Relaxed point defects in CaGeN2 (I-42d)

Each is one defect in a periodic cell, named by the atoms that it adds and removes. Nearby atoms may have rearranged, and its site needn't be the most stable one. Unless it was free, the lattice is the bulk crystal's, which may come from another functional.

One N vacancy (Ca16Ge16N31, net moment 1 μB), relaxed in r2SCAN:
63
Lattice="5.4191 5.4191 -7.1565 5.4191 5.4191 7.1565 5.4191 -5.4191 7.1565" pbc="T T T"
Ge 5.426 5.416 -6.991
N 6.734 3.648 -4.463
N 7.199 6.813 -2.621
Ca 5.421 2.634 -1.895
Ge 8.12 5.395 -1.806
N 9.533 6.32 -1.007
N 6.752 4.464 -0.933
N 9.485 0.93 -0.834
N 4.011 0.966 -0.811
Ca 8.086 8.051 -0.194
Ge 5.41 0.017 -0.002
Ge 5.441 5.409 0.006
Ge 10.821 5.437 0.004
Ca 8.145 2.772 0.136
N 9.873 9.296 0.714
N 6.346 1.355 0.895
N 4.505 4.108 0.964
N 9.873 4.252 1.075
Ge 10.845 2.713 1.624
Ca 2.722 -0.098 1.69
Ca 8.145 -0.062 1.653
Ge 5.41 2.693 1.791
Ge 10.821 8.111 1.785
Ca 8.086 5.497 1.983
N 4.011 1.743 2.6
N 9.485 1.78 2.623
N 12.264 3.569 2.579
N 6.752 -1.754 2.722
N 6.777 3.607 2.679
N 9.533 7.227 2.797
Ca 10.848 5.327 3.392
Ca 5.392 5.373 3.545
Ge 8.12 -2.685 3.595
Ge 2.725 2.683 3.567
Ge 8.147 2.704 3.575
Ca 10.816 0.03 3.691
Ca 5.421 0.076 3.684
N 3.613 -1.355 4.431
N 7.199 6.735 4.41
N 12.64 6.698 4.365
N 9.032 -1.354 4.515
N 9.06 4.092 4.46
N 7.221 1.43 4.58
Ca 5.397 -2.74 5.254
Ge 8.113 0.003 5.393
Ca 10.811 2.756 5.4
Ge 8.145 5.446 5.378
Ge 13.567 5.425 5.371
Ca 5.429 2.801 5.553
N 9.517 0.905 6.247
N 6.734 -0.938 6.252
N 12.196 4.522 6.267
N 6.844 4.56 6.367
Ca 8.14 2.664 7.089
Ca 8.141 -2.612 7.256
N 9.924 4.02 7.981
N 6.353 1.355 8.051
N 11.785 1.355 8.051
Ge 10.861 2.72 8.94
Ca 8.14 0.046 9.013
N 9.517 1.805 9.856
Ge 8.113 2.706 10.709
N 9.06 -1.383 11.642
